Relaxed structures from a DFT study of interstitial H in amorphous In-Ga-Zn oxide (In:Ga:Zn = 1:3:2)

They can include metastable forms and reference structures, such as a clean host or a free molecule. Learned potentials proposed many of the starting structures, and made any amorphous part.

A periodic cell (Ga36HIn12O96Zn24, charge -1), relaxed in HSE06:
169
Lattice="12.8947 0 0 0 12.8947 0 0 0 12.8947" pbc="T T T"
O 11.568 0.127 0.173
O 6.589 9.912 0.208
O 9.29 10.603 0.186
O 9.71 2.846 0.328
Ga 10.595 4.441 0.355
O 11.157 8.356 0.351
O 6.291 6.872 0.463
O 7.127 2.481 0.581
Zn 3.511 3.211 0.644
O 3.241 7.356 0.608
O 6.217 12.483 0.66
Ga 0.707 4.924 0.849
O 12.228 3.724 0.958
In 5.081 8.459 0.998
O 4.053 10.291 1.111
Zn 2.278 11.166 1.149
O 0.856 9.716 1.189
Ga 6.128 1.221 1.397
Ga 7.623 11.311 1.386
O 0.27 6.572 1.548
O 2.24 4.353 1.631
In 7.064 5.282 1.632
Ga 10.054 9.55 1.582
O 8.875 12.841 1.625
O 10.209 5.661 1.664
Ga 11.421 7.018 1.735
Zn 1.765 7.925 1.661
Ga 10.667 12.539 1.734
O 0.851 1.512 1.937
O 4.508 2.004 1.933
Zn 8.695 2.041 1.953
O 11.243 10.849 2.158
H 8.072 3.943 2.352
O 8.425 9.728 2.428
O 5.225 4.703 2.704
In 12.134 2.553 2.846
Zn 4.628 11.334 2.776
O 2.9 12.217 2.766
Zn 2.49 1.191 2.892
O 11.056 8.345 2.934
O 7.046 1.394 3.037
O 4.905 7.834 3.025
O 6.498 11.272 3.054
O 11.216 0.592 3.198
In 12.732 9.85 3.216
O 8.013 6.265 3.251
O 10.105 3.155 3.373
Ga 1.937 4.299 3.428
Ga 4.781 3.045 3.469
Ga 9.4 4.971 3.452
O 1.439 8.553 3.514
Ga 4.477 6.143 3.572
O 0.145 4.285 3.737
O 2.934 2.863 3.941
O 2.67 5.915 3.913
Ga 7.652 10.15 4.057
O 0.667 11.564 4.124
Ga 7.365 0.308 4.443
O 10.759 5.887 4.406
Ga 12.384 0.033 4.493
Zn 4.516 8.854 4.599
O 8.522 11.742 4.605
O 0.073 1.718 4.727
O 4.017 10.697 4.661
Ga 1.776 7.321 4.795
Ga 2.41 11.617 4.846
Zn 7.116 5.926 4.908
In 10.716 7.861 5.013
O 5.484 2.593 5.05
O 8.358 4.386 5.205
O 11.67 9.713 5.173
Zn 9.579 2.777 5.298
Ga 12.206 4.978 5.268
O 5.218 5.942 5.256
O 8.982 9.15 5.306
O 2.698 0.429 5.5
O 6.43 9.422 5.486
O 0.315 6.636 5.634
O 6.062 12.665 5.727
O 8.175 1.47 5.771
O 3.264 7.888 5.752
In 10.005 11.006 5.775
Zn 6.995 3.238 6.049
O 11.669 12.236 6.085
In 1.368 2.128 6.216
Zn 5.261 10.964 6.207
In 4.431 1.272 6.27
O 10.763 4.041 6.329
O 7.796 6.689 6.546
Ga 7.707 8.475 6.526
Zn 12.831 10.5 6.505
O 1.799 10.659 6.471
O 0.384 4.095 6.617
Ga 4.213 6.592 6.68
Zn 9.485 5.583 6.865
O 3.111 2.705 7.015
O 10.716 7.215 6.992
In 7.35 0.229 7.436
Zn 1.022 5.801 7.378
O 2.955 5.539 7.474
O 9.231 11.792 7.555
O 0.011 1.669 7.746
Ga 11.78 3.2 7.693
Zn 11.284 0.255 7.771
O 6.654 3.902 7.822
O 4.284 10.875 7.87
O 5.485 1.201 7.989
O 5.377 7.069 7.994
Ga 2.619 10.124 8.015
O 10.354 1.916 8.074
O 8.325 8.916 8.221
O 12.317 9.639 8.208
Ga 3.077 3.943 8.322
Ga 11.811 7.833 8.325
Zn 6.836 5.74 8.359
O 6.787 11.393 8.617
O 2.92 8.462 8.67
O 0.344 6.819 8.809
Ga 8.454 10.689 8.815
O 8.817 5.905 8.896
Ga 6.228 2.55 9.029
O 7.721 1.385 9.066
O 11.68 4.296 9.15
Ga 5.269 10.749 9.436
O 12.057 12.375 9.369
O 1.726 3.605 9.504
Ga 8.98 7.667 9.462
Ga 4.506 7.755 9.499
Zn 0.37 1.058 9.583
Ga 9.376 1.765 9.596
O 4.371 3.426 9.556
Ga 12.765 10.731 9.642
O 1.732 10.771 9.601
O 2.226 0.65 9.829
O 10.751 7.819 9.834
Zn 10.038 4.863 9.998
Zn 1.654 7.67 9.97
O 5.505 9.107 10.176
O 6.075 5.957 10.368
Zn 2.889 2.315 10.525
O 9.052 10.512 10.465
O 3.335 6.75 10.553
O 9.266 3.251 10.665
In 0.148 4.171 10.68
Ga 2.594 12.034 10.74
O 6.488 3.089 10.843
O 4.394 11.623 10.844
O 9.81 0.613 10.934
Ga 5.219 4.415 10.892
O 8.248 7.777 11.147
O 12.657 2.121 11.26
Zn 11.619 7.177 11.428
O 12.098 10.511 11.36
O 0.477 8.032 11.495
In 10.391 11.688 11.583
O 11.208 5.286 11.687
Ga 7.147 6.485 11.768
Zn 8.021 9.569 11.857
Ga 7.974 3.21 12.023
O 1.335 5.245 12.045
Zn 10.866 1.745 12.09
Ga 3.048 6.065 12.213
O 2.597 2.066 12.363
O 4.252 4.654 12.4
O 1.782 12.088 12.403
O 7.986 5.025 12.557
Ga 12.75 9.338 12.597
Zn 5.156 11.202 12.563
In 0.837 1.046 12.832

A periodic cell (Ga36In12O96Zn24), relaxed in r2SCAN:
168
Lattice="12.8947 0 0 0 12.8947 0 0 0 12.8947" pbc="T T T"
O 11.628 0.169 0.159
O 6.634 10.059 0.175
O 9.346 10.666 0.158
O 9.627 2.858 0.342
Ga 10.568 4.462 0.28
O 11.182 8.379 0.328
O 6.259 6.902 0.43
O 3.262 7.378 0.632
O 6.288 12.697 0.619
Zn 3.491 3.199 0.716
O 6.995 2.912 0.823
Ga 0.691 4.908 0.831
O 12.184 3.716 0.926
In 5.101 8.527 0.971
O 4.113 10.373 1.114
O 0.893 9.715 1.205
Zn 2.302 11.177 1.161
Ga 7.648 11.405 1.338
In 6.681 5.019 1.387
Ga 6.14 1.376 1.494
O 0.309 6.572 1.546
O 10.257 5.694 1.621
Ga 10.062 9.581 1.553
O 8.933 12.893 1.581
O 2.203 4.334 1.657
Ga 11.476 7.067 1.701
Zn 1.8 7.925 1.708
Ga 10.725 12.547 1.704
O 0.871 1.521 1.943
O 4.462 1.999 2.062
Zn 8.837 1.954 2.07
O 11.258 10.863 2.162
O 8.415 9.755 2.384
O 5.034 4.672 2.708
In 12.147 2.554 2.83
Zn 4.654 11.397 2.807
O 2.898 12.214 2.784
O 11.055 8.348 2.93
Zn 2.462 1.182 2.963
O 4.932 7.856 3.015
O 6.535 11.398 3.026
O 7.154 1.469 3.069
O 7.822 5.512 3.061
O 11.198 0.622 3.196
In 12.75 9.87 3.222
O 9.997 3.154 3.294
Ga 9.557 4.986 3.281
Ga 1.875 4.349 3.449
O 1.476 8.592 3.543
Ga 4.654 3.066 3.608
Ga 4.433 6.188 3.575
O 0.067 4.339 3.698
O 2.621 5.962 3.916
Ga 7.673 10.207 4.019
O 2.815 2.897 4.055
O 0.66 11.601 4.126
O 10.696 5.886 4.418
Ga 12.376 0.067 4.516
Ga 7.36 0.318 4.465
Zn 4.523 8.877 4.584
O 8.56 11.781 4.577
O 0.058 1.76 4.726
O 4.042 10.72 4.663
Ga 1.767 7.363 4.844
Ga 2.413 11.612 4.833
Zn 7.1 5.694 4.872
In 10.766 7.87 5.042
O 5.472 2.546 5.106
O 5.205 5.889 5.231
O 11.71 9.724 5.18
Zn 9.543 2.784 5.332
Ga 12.202 4.977 5.288
O 9.011 9.176 5.255
O 6.442 9.471 5.427
O 2.699 0.44 5.465
O 8.344 4.33 5.533
O 0.274 6.674 5.645
O 8.17 1.455 5.809
O 3.3 7.895 5.766
In 10.026 11.015 5.766
O 6.071 12.654 5.753
O 11.689 12.252 6.111
In 1.411 2.167 6.193
Zn 6.942 3.171 6.199
Zn 5.276 10.947 6.228
O 10.843 3.964 6.253
In 4.43 1.196 6.35
O 7.787 6.724 6.359
Ga 7.708 8.49 6.45
Zn 12.855 10.519 6.517
O 1.826 10.637 6.459
O 0.453 4.117 6.599
Ga 4.258 6.583 6.68
Zn 9.411 5.56 6.808
O 10.71 7.159 7
O 3.151 2.669 7.086
Zn 1.06 5.787 7.399
In 7.37 0.219 7.481
O 2.999 5.538 7.493
O 9.262 11.818 7.561
O 0.027 1.65 7.73
Ga 11.804 3.174 7.67
Zn 11.241 0.24 7.799
O 6.525 3.871 7.933
O 4.308 10.85 7.885
O 5.423 7.066 8.001
Ga 2.641 10.089 8.011
O 5.472 1.122 8.086
O 10.355 1.926 8.1
O 8.34 8.917 8.157
O 12.323 9.621 8.198
Ga 11.831 7.798 8.311
Ga 3.13 3.945 8.357
Zn 6.808 5.701 8.412
O 6.812 11.371 8.645
O 2.936 8.428 8.686
O 8.77 5.921 8.84
O 0.369 6.793 8.83
Ga 8.488 10.673 8.793
O 7.73 1.403 9.107
Ga 6.186 2.488 9.134
O 11.678 4.323 9.093
Ga 8.976 7.683 9.416
O 12 12.365 9.426
O 1.735 3.615 9.496
Ga 4.527 7.729 9.515
Ga 5.289 10.728 9.465
Zn 0.342 1.072 9.58
Ga 9.383 1.817 9.629
Ga 12.781 10.72 9.627
O 1.747 10.77 9.579
O 4.37 3.397 9.659
O 10.751 7.778 9.81
O 2.189 0.655 9.858
Zn 10.041 4.911 9.92
Zn 1.683 7.643 9.994
O 5.515 9.082 10.216
O 6.101 5.917 10.4
O 9.139 10.496 10.426
Zn 2.856 2.317 10.55
In 0.15 4.226 10.638
O 3.369 6.693 10.569
O 9.271 3.329 10.672
Ga 2.602 12.027 10.736
O 4.412 11.646 10.847
O 9.772 0.678 11.002
O 6.482 3.011 10.981
Ga 5.241 4.391 10.973
O 8.26 7.839 11.115
O 12.659 2.159 11.248
Zn 11.617 7.218 11.421
O 12.149 10.502 11.358
O 0.507 8.006 11.506
In 10.465 11.733 11.507
O 11.215 5.311 11.646
Ga 7.178 6.552 11.761
Zn 8.063 9.642 11.833
Zn 10.895 1.79 12.109
Ga 8.002 3.264 12.071
O 1.385 5.218 12.052
Ga 3.086 6.063 12.258
O 2.639 2.059 12.395
O 1.797 12.066 12.407
O 4.351 4.675 12.544
O 8.034 5.09 12.561
Ga 12.814 9.345 12.595
Zn 5.189 11.364 12.587
In 0.858 1.042 12.824

A periodic cell (Ga36HIn12O96Zn24, charge +1), relaxed in r2SCAN:
169
Lattice="12.8947 0 0 0 12.8947 0 0 0 12.8947" pbc="T T T"
O 11.614 0.157 0.111
O 9.322 10.684 0.133
O 9.63 2.826 0.228
O 6.63 10.026 0.176
Ga 10.51 4.453 0.252
O 11.214 8.444 0.297
O 6.301 6.85 0.465
O 3.292 7.377 0.618
O 6.286 12.672 0.618
Zn 3.47 3.187 0.69
O 7.017 2.872 0.814
Ga 0.69 4.932 0.832
O 12.136 3.815 0.938
In 5.136 8.503 0.967
O 4.117 10.343 1.122
Zn 2.321 11.174 1.143
O 0.907 9.728 1.183
Ga 7.645 11.398 1.338
In 6.708 4.949 1.399
O 10.182 5.894 1.419
Ga 6.138 1.35 1.494
Ga 10.065 9.613 1.519
O 2.208 4.345 1.642
O 0.326 6.596 1.551
O 8.93 12.887 1.562
Ga 11.527 7.151 1.661
Zn 1.832 7.963 1.671
Ga 10.729 12.551 1.672
O 0.85 1.565 1.9
H 9.308 6.028 1.864
O 4.448 1.984 2.024
Zn 8.834 1.919 2.066
O 11.282 10.868 2.112
O 8.432 9.766 2.375
O 5.091 4.635 2.744
In 12.114 2.574 2.807
Zn 4.652 11.382 2.799
O 2.899 12.215 2.769
Zn 2.436 1.169 2.896
O 11.049 8.364 2.915
O 10.041 3.128 3.049
O 7.994 5.535 2.989
O 4.976 7.816 3.006
O 6.531 11.373 3.023
O 7.129 1.454 3.086
O 11.223 0.604 3.154
In 12.756 9.883 3.207
Ga 1.87 4.345 3.432
O 1.498 8.608 3.513
Ga 4.618 3.017 3.581
Ga 4.452 6.16 3.57
O 0.071 4.344 3.698
Ga 9.382 4.604 3.857
O 2.648 5.941 3.918
O 2.78 2.867 4.026
Ga 7.683 10.212 4.016
O 0.663 11.605 4.118
O 10.684 5.845 4.38
Ga 12.374 0.075 4.485
Ga 7.321 0.316 4.494
Zn 4.545 8.86 4.547
O 4.033 10.693 4.638
O 8.539 11.8 4.592
O 0.012 1.782 4.722
Zn 7.122 5.766 4.801
Ga 1.8 7.377 4.806
Ga 2.41 11.591 4.824
In 10.726 7.873 4.99
O 5.395 2.469 5.086
O 11.696 9.732 5.149
O 5.256 5.879 5.226
O 9.007 9.2 5.237
Ga 12.211 5.042 5.257
O 8.333 4.191 5.364
O 6.445 9.425 5.423
O 2.66 0.41 5.488
O 0.303 6.698 5.608
O 3.335 7.878 5.742
In 10.026 11.034 5.767
O 6.015 12.61 5.758
O 8.041 1.425 5.927
In 1.417 2.175 6.126
Zn 6.819 3.168 6.109
O 11.692 12.268 6.088
O 7.964 6.704 6.232
Zn 5.254 10.886 6.209
Zn 9.456 2.664 6.26
In 4.383 1.136 6.383
O 10.785 4.136 6.396
Ga 7.734 8.465 6.435
O 1.834 10.597 6.441
Zn 12.859 10.514 6.475
O 0.441 4.159 6.572
Ga 4.289 6.576 6.67
Zn 9.535 5.691 6.943
O 10.772 7.256 6.975
O 3.134 2.673 7.06
Zn 1.096 5.863 7.35
In 7.277 0.137 7.517
O 3.013 5.534 7.46
O 9.236 11.804 7.553
O 0.033 1.714 7.723
Ga 11.931 3.301 7.682
Zn 11.343 0.302 7.756
O 6.621 3.846 7.886
O 4.327 10.82 7.886
O 10.32 1.989 7.958
O 5.475 7.022 7.99
Ga 2.654 10.065 7.995
O 5.424 1.108 8.119
O 8.326 8.887 8.151
O 12.325 9.673 8.181
Ga 3.11 3.944 8.337
Ga 11.868 7.862 8.313
Zn 6.825 5.649 8.482
O 2.972 8.402 8.668
O 6.82 11.335 8.717
O 8.786 5.951 8.848
O 0.396 6.83 8.8
Ga 8.505 10.648 8.784
O 7.724 1.39 9.07
Ga 6.193 2.486 9.107
O 11.704 4.331 9.151
O 12.07 12.424 9.368
O 1.736 3.593 9.489
Ga 4.552 7.694 9.502
Ga 8.992 7.716 9.451
Ga 5.286 10.675 9.482
Zn 0.409 1.111 9.568
Ga 9.376 1.826 9.555
O 4.391 3.422 9.613
O 1.775 10.753 9.565
Ga 12.811 10.771 9.593
O 2.243 0.642 9.817
O 10.774 7.773 9.8
Zn 10.063 4.945 9.957
Zn 1.711 7.645 9.99
O 5.537 9.032 10.226
O 6.136 5.886 10.42
O 9.171 10.429 10.409
Zn 2.905 2.299 10.52
O 3.391 6.655 10.547
O 9.223 3.342 10.569
In 0.184 4.225 10.678
Ga 2.624 12.016 10.718
O 9.849 0.672 10.872
O 4.42 11.605 10.854
O 6.472 2.986 10.967
Ga 5.237 4.372 10.974
O 12.686 2.163 11.241
O 8.286 7.815 11.151
O 12.165 10.54 11.314
Zn 11.649 7.23 11.415
O 0.532 8.028 11.493
In 10.452 11.722 11.487
O 11.21 5.329 11.646
Ga 7.209 6.52 11.788
Zn 8.052 9.632 11.826
Zn 10.913 1.775 12.046
Ga 8.01 3.229 12.028
O 1.395 5.245 12.059
Ga 3.108 6.061 12.251
O 2.638 2.05 12.359
O 1.806 12.056 12.385
O 4.357 4.66 12.544
O 8.082 5.049 12.569
Ga 12.842 9.396 12.554
Zn 5.185 11.336 12.596
In 0.861 1.022 12.798

A periodic cell (Ga36HIn12O96Zn24, charge +1), relaxed in HSE06:
169
Lattice="12.8947 0 0 0 12.8947 0 0 0 12.8947" pbc="T T T"
O 11.607 0.147 0.117
O 9.314 10.681 0.142
O 9.646 2.841 0.215
O 6.622 10.009 0.188
Ga 10.536 4.452 0.263
O 11.202 8.458 0.306
O 6.29 6.843 0.474
O 3.287 7.383 0.603
O 6.307 12.672 0.612
Zn 3.468 3.186 0.685
O 7.049 2.874 0.826
Ga 0.694 4.941 0.829
O 12.149 3.821 0.954
In 5.127 8.497 0.975
O 4.113 10.338 1.12
Zn 2.316 11.171 1.146
O 0.89 9.732 1.179
Ga 7.643 11.394 1.347
In 6.743 4.955 1.41
O 10.179 5.902 1.407
Ga 6.162 1.349 1.486
O 0.309 6.599 1.536
Ga 10.064 9.621 1.531
O 2.202 4.345 1.638
Zn 1.813 7.966 1.647
O 8.939 12.884 1.57
Ga 11.515 7.16 1.657
Ga 10.735 12.551 1.682
O 0.839 1.563 1.889
H 9.32 6 1.885
O 4.482 1.994 1.998
Zn 8.843 1.922 2.069
O 11.283 10.867 2.126
O 8.437 9.775 2.385
O 5.128 4.639 2.744
In 12.128 2.573 2.814
Zn 4.635 11.367 2.804
O 2.889 12.219 2.779
Zn 2.405 1.165 2.92
O 11.042 8.362 2.918
O 8.035 5.537 2.978
O 4.972 7.812 3.002
O 6.519 11.356 3.011
O 7.136 1.445 3.087
O 10.062 3.132 3.051
O 11.239 0.609 3.155
In 12.75 9.874 3.215
Ga 1.882 4.334 3.427
O 1.472 8.585 3.503
Ga 4.639 3.011 3.555
Ga 4.466 6.153 3.568
O 0.089 4.325 3.718
Ga 9.406 4.601 3.869
O 2.667 5.924 3.907
O 2.808 2.862 3.995
Ga 7.675 10.229 4.016
O 0.663 11.586 4.126
O 10.7 5.851 4.39
Ga 12.383 0.063 4.478
Ga 7.323 0.337 4.512
Zn 4.565 8.851 4.559
O 4.02 10.68 4.643
O 8.529 11.814 4.59
O 0.07 1.753 4.699
Zn 7.148 5.774 4.792
Ga 1.815 7.361 4.786
Ga 2.407 11.591 4.84
In 10.688 7.887 4.981
O 5.393 2.478 5.076
O 11.676 9.734 5.145
O 5.279 5.884 5.218
O 9.004 9.229 5.237
O 8.33 4.181 5.349
Ga 12.228 5.052 5.263
O 6.449 9.433 5.428
O 2.663 0.404 5.511
O 0.345 6.674 5.614
O 3.349 7.849 5.724
In 10.014 11.053 5.757
O 6.01 12.62 5.756
O 8.032 1.428 5.947
Zn 6.812 3.169 6.113
O 11.675 12.275 6.072
In 1.402 2.16 6.155
O 8.02 6.738 6.178
Zn 5.245 10.898 6.207
Zn 9.444 2.679 6.282
In 4.382 1.156 6.367
O 10.782 4.151 6.407
Ga 7.744 8.482 6.431
O 1.819 10.605 6.45
Zn 12.843 10.505 6.474
O 0.431 4.15 6.585
Ga 4.296 6.553 6.662
Zn 9.556 5.722 6.951
O 10.796 7.278 6.957
O 3.121 2.671 7.053
Zn 1.11 5.866 7.352
In 7.264 0.136 7.519
O 3.025 5.516 7.46
O 9.212 11.787 7.54
Zn 11.346 0.313 7.744
O 0.017 1.726 7.726
Ga 11.923 3.315 7.689
O 6.638 3.834 7.899
O 4.312 10.832 7.886
O 10.31 1.992 7.965
O 5.464 6.999 7.994
Ga 2.641 10.087 8.002
O 5.428 1.126 8.093
O 8.32 8.885 8.153
O 12.334 9.676 8.192
Ga 3.115 3.931 8.34
Ga 11.866 7.873 8.313
Zn 6.816 5.631 8.523
O 2.953 8.416 8.649
O 6.807 11.335 8.702
O 8.789 5.953 8.847
O 0.387 6.836 8.793
Ga 8.489 10.648 8.782
O 7.715 1.361 9.085
Ga 6.199 2.476 9.113
O 11.712 4.316 9.175
O 12.091 12.427 9.335
O 1.748 3.593 9.499
Ga 4.525 7.715 9.474
Ga 8.982 7.713 9.454
Ga 5.273 10.69 9.476
Zn 0.414 1.1 9.567
Ga 9.363 1.812 9.557
O 4.399 3.411 9.611
O 1.769 10.757 9.58
Ga 12.806 10.78 9.599
O 2.246 0.635 9.823
O 10.762 7.777 9.791
Zn 10.065 4.929 9.967
Zn 1.697 7.654 9.983
O 5.517 9.041 10.194
O 6.136 5.861 10.437
O 9.139 10.454 10.414
Zn 2.911 2.287 10.524
O 3.381 6.688 10.544
O 9.203 3.332 10.559
In 0.197 4.202 10.685
Ga 2.624 12.015 10.728
O 9.879 0.66 10.855
O 4.417 11.605 10.859
O 6.471 2.97 10.978
Ga 5.239 4.352 10.979
O 8.261 7.812 11.142
O 12.697 2.157 11.254
O 12.145 10.559 11.315
Zn 11.649 7.226 11.4
O 0.511 8.054 11.486
In 10.424 11.715 11.508
O 11.215 5.326 11.652
Ga 7.192 6.521 11.797
Zn 8.045 9.626 11.833
Ga 8.014 3.238 12.03
Zn 10.916 1.759 12.05
O 1.384 5.255 12.052
Ga 3.104 6.07 12.235
O 2.63 2.049 12.36
O 1.805 12.068 12.391
O 4.328 4.659 12.517
O 8.062 5.052 12.568
Ga 12.817 9.409 12.553
Zn 5.193 11.333 12.603
In 0.866 1.023 12.8

A periodic cell (Ga36HIn12O96Zn24, charge +1), relaxed in r2SCAN:
169
Lattice="12.8947 0 0 0 12.8947 0 0 0 12.8947" pbc="T T T"
O 11.625 0.144 0.166
O 6.573 9.994 0.164
O 9.273 10.642 0.178
O 9.666 2.859 0.329
Ga 10.642 4.434 0.284
O 11.18 8.373 0.332
O 6.503 7.046 0.575
O 3.307 7.377 0.631
O 6.32 12.65 0.593
Zn 3.519 3.18 0.735
O 7.072 2.792 0.826
Ga 0.738 4.895 0.832
O 12.239 3.698 0.927
In 5.01 8.621 0.997
H 7.245 7.426 1.082
O 4.062 10.45 1.106
O 0.893 9.719 1.203
Zn 2.255 11.234 1.186
Ga 7.65 11.363 1.317
In 6.66 4.811 1.42
Ga 6.16 1.295 1.517
O 0.337 6.564 1.522
O 10.275 5.681 1.601
Ga 10.054 9.548 1.554
O 8.938 12.866 1.588
O 2.251 4.341 1.667
Ga 11.502 7.054 1.694
Zn 1.802 7.93 1.691
Ga 10.733 12.535 1.72
O 0.873 1.512 1.935
O 4.518 2.001 2.046
Zn 8.849 1.919 2.066
O 11.232 10.838 2.17
O 8.391 9.584 2.369
O 5.037 4.652 2.733
In 12.157 2.536 2.83
Zn 4.645 11.414 2.829
O 2.888 12.224 2.815
O 11.094 8.32 2.939
O 7.82 5.507 3.016
O 4.943 7.859 2.998
O 6.532 11.285 2.967
Zn 2.357 1.151 3.098
O 7.164 1.415 3.089
O 11.201 0.613 3.214
In 12.75 9.856 3.223
O 10 3.141 3.274
Ga 9.563 4.974 3.26
Ga 1.887 4.342 3.456
O 1.489 8.585 3.531
Ga 4.654 3.019 3.616
Ga 4.438 6.19 3.574
O 0.076 4.324 3.692
O 2.632 5.957 3.921
Ga 7.676 10.138 3.995
O 2.823 2.887 4.063
O 0.664 11.58 4.135
O 10.684 5.863 4.421
Ga 12.381 0.048 4.528
Ga 7.402 0.298 4.499
O 8.558 11.725 4.54
Zn 4.541 8.867 4.595
O 0.148 1.719 4.685
O 4.055 10.71 4.67
Ga 1.768 7.361 4.84
Zn 7.111 5.682 4.86
Ga 2.416 11.586 4.856
In 10.8 7.848 5.046
O 5.485 2.527 5.114
O 5.225 5.924 5.223
O 11.713 9.714 5.183
Zn 9.551 2.771 5.315
Ga 12.209 4.964 5.28
O 9.018 9.133 5.256
O 6.449 9.432 5.428
O 2.71 0.429 5.46
O 8.345 4.314 5.499
O 0.268 6.668 5.631
O 8.201 1.435 5.824
O 3.299 7.897 5.764
In 10.021 10.989 5.757
O 6.094 12.63 5.761
O 11.678 12.241 6.11
In 1.423 2.16 6.217
Zn 6.956 3.156 6.2
O 10.846 3.946 6.248
Zn 5.296 10.924 6.235
In 4.441 1.175 6.357
O 7.776 6.681 6.397
Ga 7.721 8.457 6.455
Zn 12.853 10.513 6.523
O 1.825 10.625 6.471
O 0.457 4.107 6.589
Ga 4.26 6.591 6.68
Zn 9.438 5.538 6.785
O 10.718 7.136 7.005
O 3.172 2.656 7.097
Zn 1.063 5.771 7.399
In 7.375 0.206 7.499
O 3.006 5.532 7.477
O 9.266 11.799 7.555
O 0.026 1.637 7.722
Ga 11.809 3.162 7.67
Zn 11.222 0.221 7.797
O 6.54 3.871 7.93
O 4.313 10.839 7.885
O 5.427 7.056 8.007
Ga 2.644 10.082 8.022
O 5.484 1.121 8.092
O 10.366 1.92 8.109
O 8.348 8.898 8.164
O 12.311 9.615 8.197
Zn 6.841 5.716 8.327
Ga 11.847 7.787 8.307
Ga 3.156 3.949 8.353
O 6.817 11.357 8.645
O 2.961 8.428 8.711
O 0.393 6.794 8.827
Ga 8.492 10.657 8.79
O 8.772 5.914 8.868
O 7.74 1.402 9.113
Ga 6.201 2.49 9.134
O 11.705 4.323 9.085
Ga 9.006 7.677 9.416
O 11.987 12.362 9.426
O 1.751 3.612 9.477
Ga 4.552 7.721 9.529
Ga 5.293 10.714 9.463
Zn 0.339 1.051 9.572
Ga 9.395 1.81 9.634
Ga 12.761 10.715 9.629
O 1.729 10.758 9.583
O 4.388 3.413 9.673
O 10.775 7.764 9.812
O 2.187 0.646 9.85
Zn 10.074 4.904 9.904
Zn 1.698 7.644 10.002
O 5.554 9.073 10.223
O 6.082 5.949 10.44
O 9.116 10.484 10.437
Zn 2.866 2.304 10.524
In 0.178 4.218 10.632
O 3.389 6.684 10.581
O 9.283 3.335 10.662
Ga 2.59 12.015 10.73
O 4.4 11.629 10.834
O 9.754 0.675 11.021
O 6.502 3.002 10.987
Ga 5.269 4.382 10.99
O 8.318 7.813 11.147
O 12.671 2.153 11.243
Zn 11.645 7.208 11.421
O 12.116 10.488 11.358
O 0.527 8.003 11.522
In 10.434 11.722 11.533
O 11.25 5.299 11.645
Ga 7.258 6.491 11.71
Zn 8.003 9.636 11.801
Zn 10.919 1.762 12.107
Ga 8.041 3.206 12.061
O 1.439 5.195 12.054
Ga 3.119 6.045 12.261
O 2.654 2.103 12.376
O 1.788 12.084 12.403
O 4.475 4.724 12.62
O 7.933 5.033 12.601
Ga 12.811 9.35 12.593
Zn 5.168 11.376 12.572
In 0.883 1.064 12.815
